Relaxed structures: Zn0.1875Cd0.8125S0.0625Se0.9375/AlAs0.5Sb0.5 on InP(110)

Each layer is strained to the substrate's lattice, and an alloy is one quasirandom cell.

Bulk Zn0.1875Cd0.8125S0.0625Se0.9375, strained in its (110) plane (13 Cd, 1 S, 15 Se and 3 Zn atoms), relaxed in r2SCAN+rVV10:
32
Lattice="8.3226 0 0 0 11.77 0 0 0 8.6853" pbc="T T T"
Cd 4.179 6.002 1.007
Se 6.335 10.248 0.959
Se 1.982 4.546 1.062
Se 6.334 4.504 1.077
Zn 8.297 5.939 1.061
Se 1.986 10.35 1.066
Zn 8.295 11.718 1.055
Cd 4.194 11.767 1.071
Se 8.309 1.297 3.128
Se 8.311 7.231 3.138
Cd 2.026 2.987 3.203
Cd 6.283 2.976 3.211
Cd 2.036 8.854 3.208
Cd 6.281 8.885 3.222
Se 4.159 1.443 3.257
Se 4.166 7.349 3.259
Se 2.092 4.416 5.431
Se 6.245 4.376 5.432
Se 2.078 10.214 5.44
Cd 4.2 11.75 5.447
Cd 8.292 11.763 5.442
Cd 4.191 6.011 5.53
Cd 8.311 5.975 5.459
Se 6.253 10.11 5.568
Se 4.157 1.477 7.602
Cd 2.025 2.99 7.633
Cd 6.297 2.973 7.64
S 4.281 7.47 7.622
Cd 2.098 8.79 7.643
Se 0.004 1.329 7.717
Se 8.213 7.338 7.724
Zn 6.219 8.785 7.653

A superlattice of the two layers (32 Al, 16 As, 26 Cd, 2 S, 16 Sb, 30 Se and 6 Zn atoms), relaxed in r2SCAN:
128
Lattice="8.3226 0 0 0 11.77 0 0 0 34.1493" pbc="T T T"
Cd 4.166 0.029 0.876
Zn 0.008 0.06 0.873
Zn 0.01 5.849 0.914
Se 1.958 4.294 0.976
Se 6.379 4.296 1.006
Se 1.959 10.291 0.995
Se 6.376 10.272 1.027
Cd 4.168 5.78 1.075
Se 0.003 1.131 3.128
Se 8.32 7.043 3.073
Cd 2.038 8.687 3.111
Se 4.17 1.244 3.235
Cd 2.043 2.788 3.19
Cd 6.29 2.784 3.191
Cd 6.299 8.716 3.198
Se 4.173 7.182 3.299
Se 6.245 4.217 5.396
Se 2.1 4.259 5.393
Cd 8.315 5.819 5.421
Se 2.08 10.018 5.382
Cd 4.199 11.564 5.434
Cd 8.303 11.58 5.438
Cd 4.195 5.858 5.572
Se 6.26 9.929 5.556
Se 4.154 1.301 7.586
Cd 2.026 2.827 7.595
Cd 6.295 2.802 7.604
Cd 2.091 8.633 7.618
Zn 6.22 8.611 7.645
Se 0.007 1.158 7.709
Se 8.213 7.162 7.702
S 4.275 7.305 7.661
Se 6.331 10.09 9.622
Se 6.333 4.317 9.75
Se 1.978 4.357 9.736
Cd 4.175 5.82 9.726
Zn 8.296 5.759 9.725
Se 1.983 10.176 9.748
Zn 8.296 11.551 9.744
Cd 4.185 11.609 9.759
Se 8.296 1.102 11.839
Se 8.302 7.059 11.801
Cd 2.014 2.793 11.878
Cd 6.276 2.797 11.896
Cd 2.026 8.687 11.902
Cd 6.274 8.723 11.875
Se 4.153 1.257 11.967
Se 4.16 7.183 11.97
Se 2.089 4.216 14.109
Se 6.233 4.185 14.129
Cd 8.311 5.769 14.105
Cd 4.175 5.811 14.217
Se 6.231 9.917 14.231
Se 2.072 10.006 14.17
Cd 4.179 11.562 14.162
Cd 8.29 11.561 14.168
Se 4.127 1.33 16.33
Se 8.242 7.236 16.338
Se 0.023 1.325 16.36
S 4.237 7.207 16.397
Zn 6.169 8.643 16.369
Cd 6.242 2.942 16.464
Cd 2.069 3.008 16.462
Cd 2.128 8.773 16.518
Al 4.183 5.927 18.331
Sb 6.248 10.355 18.317
Al 4.08 0.059 18.387
Al 8.311 5.908 18.374
Al 0.066 0.127 18.473
As 2.079 4.621 18.479
As 6.251 4.585 18.452
As 2.059 10.492 18.459
As 0.033 1.691 20.436
Al 6.352 3.126 20.412
Sb 4.145 1.684 20.479
Al 1.987 3.22 20.515
Sb 0.039 7.47 20.517
Sb 4.118 7.472 20.46
Al 6.24 8.992 20.547
Al 2.077 9.116 20.46
Al 0.01 0.419 22.604
Al 4.026 5.907 22.586
As 2.031 4.478 22.672
Sb 6.275 4.514 22.663
Al 0.121 6.03 22.742
Sb 2.043 10.53 22.688
Sb 6.287 10.537 22.671
Al 4.159 0.3 22.751
As 0.028 1.69 24.748
Al 2.067 3.103 24.748
Sb 4.133 7.462 24.712
Al 6.375 8.876 24.727
As 4.129 1.706 24.766
Al 6.251 3.012 24.837
As 0.053 7.447 24.762
Al 1.971 8.993 24.844
Al 4.047 0.169 26.689
Al 0.011 5.939 26.716
Al 0.098 0.272 26.793
As 2.05 4.519 26.787
As 6.282 4.524 26.776
Al 4.162 5.831 26.782
As 2.039 10.522 26.775
Sb 6.266 10.497 26.805
As 0.044 1.694 28.843
Al 6.358 3.108 28.785
Al 2.084 9.109 28.787
Sb 4.136 1.673 28.868
Al 1.982 3.211 28.904
Sb 4.112 7.435 28.872
Sb 0.042 7.461 28.889
Al 6.231 8.977 28.957
Al 0.006 0.382 30.958
Sb 6.28 4.532 31.023
Al 4.033 5.929 31.036
Sb 2.045 10.507 31.037
Al 4.162 0.283 31.125
As 2.022 4.505 31.053
Al 0.108 6.057 31.137
Sb 6.287 10.511 31.103
Al 2.038 3.015 33.048
As 0.018 1.59 33.109
As 4.147 1.734 33.085
Al 6.287 2.947 33.133
Sb 4.153 7.507 33.131
As 0.027 7.404 33.191
Al 1.946 8.91 33.155
Al 6.395 8.879 33.179
